Relaxed crystal structures

Ag2HgSF2 (Cmcm), relaxed in r2SCAN:
{"group": "Cmcm", "cell": {"a": 12.903, "b": 5.655, "c": 6.261}, "sites": [["Ag", "8g", 0.1818, 0.4141, 0.25], ["Hg", "4a", 0, 0, 0], ["S", "4c", 0, 0.3197, 0.25], ["F", "8g", 0.1553, 0.8464, 0.25]]}

AgCuS (Cmc21), relaxed in r2SCAN:
{"group": "Cmc2_1", "cell": {"a": 3.953, "b": 8.458, "c": 6.585}, "sites": [["Ag", "4a", 0, 0.0428, 0], ["Cu", "4a", 0, 0.2529, 0.668], ["S", "4a", 0, 0.2156, 0.322]]}

LiAgS (Cmc21), relaxed in r2SCAN:
{"group": "Cmc2_1", "cell": {"a": 4.296, "b": 11.17, "c": 5.783}, "sites": [["Ag", "4a", 0, 0.0003, 0], ["Li", "4a", 0, 0.2707, 0.6244], ["S", "4a", 0, 0.1683, 0.2508]]}

NaAg3S2 (R-3m), relaxed in r2SCAN:
{"group": "R-3m", "cell": {"a": 4.292, "c": 23.992}, "sites": [["Ag", "3a", 0, 0, 0], ["Na", "3b", 0, 0, 0.5], ["S", "6c", 0, 0, 0.0987], ["Ag", "6c", 0, 0, 0.2612]]}

NaAg3SeS (P-6m2), relaxed in r2SCAN:
{"group": "P-6m2", "cell": {"a": 4.368, "c": 16.214}, "sites": [["Ag", "1a", 0, 0, 0], ["Ag", "1d", "1/3", "2/3", 0.5], ["Ag", "2h", "1/3", "2/3", 0.1061], ["Ag", "2g", 0, 0, 0.3995], ["S", "2g", 0, 0, 0.1452], ["Se", "2h", "1/3", "2/3", 0.347], ["Na", "2i", "2/3", "1/3", 0.2437]]}

LiAg3SeS (P-6m2), relaxed in r2SCAN:
{"group": "P-6m2", "cell": {"a": 4.322, "c": 15.436}, "sites": [["Ag", "1a", 0, 0, 0], ["Ag", "1d", "1/3", "2/3", 0.5], ["Ag", "2h", "1/3", "2/3", 0.111], ["Ag", "2g", 0, 0, 0.3966], ["S", "2g", 0, 0, 0.153], ["Se", "2h", "1/3", "2/3", 0.3382], ["Li", "2i", "2/3", "1/3", 0.2443]]}

Ag3BaS2F (P-6m2), relaxed in r2SCAN:
{"group": "P-6m2", "cell": {"a": 4.379, "c": 9.308}, "sites": [["Ag", "1a", 0, 0, 0], ["Ag", "2h", "1/3", "2/3", 0.182], ["S", "2g", 0, 0, 0.2522], ["F", "1d", "1/3", "2/3", 0.5], ["Ba", "1f", "2/3", "1/3", 0.5]]}

LiAg3SeS (P-6m2), relaxed in r2SCAN:
{"group": "P-6m2", "cell": {"a": 4.326, "c": 16.392}, "sites": [["Ag", "1a", 0, 0, 0], ["Ag", "1d", "1/3", "2/3", 0.5], ["Ag", "2h", "1/3", "2/3", 0.1289], ["Ag", "2i", "2/3", "1/3", 0.4092], ["S", "2g", 0, 0, 0.1429], ["Se", "2h", "1/3", "2/3", 0.3451], ["Li", "2g", 0, 0, 0.2853]]}

Na2Ag4Se2S (P-6m2), relaxed in r2SCAN:
{"group": "P-6m2", "cell": {"a": 4.387, "c": 12.014}, "sites": [["Ag", "1a", 0, 0, 0], ["Ag", "2h", "1/3", "2/3", 0.1355], ["Se", "2g", 0, 0, 0.2064], ["Na", "2i", "2/3", "1/3", 0.3432], ["S", "1d", "1/3", "2/3", 0.5], ["Ag", "1b", 0, 0, 0.5]]}

Na2Ag4SeS2 (P3m1), relaxed in r2SCAN:
{"group": "P3m1", "cell": {"a": 4.346, "c": 11.877}, "sites": [["Ag", "1a", 0, 0, 0], ["Ag", "1b", "1/3", "2/3", 0.1354], ["Se", "1a", 0, 0, 0.209], ["Na", "1c", "2/3", "1/3", 0.349], ["S", "1b", "1/3", "2/3", 0.5092], ["Ag", "1a", 0, 0, 0.5084], ["Na", "1c", "2/3", "1/3", 0.6684], ["S", "1a", 0, 0, 0.8007], ["Ag", "1b", "1/3", "2/3", 0.856]]}
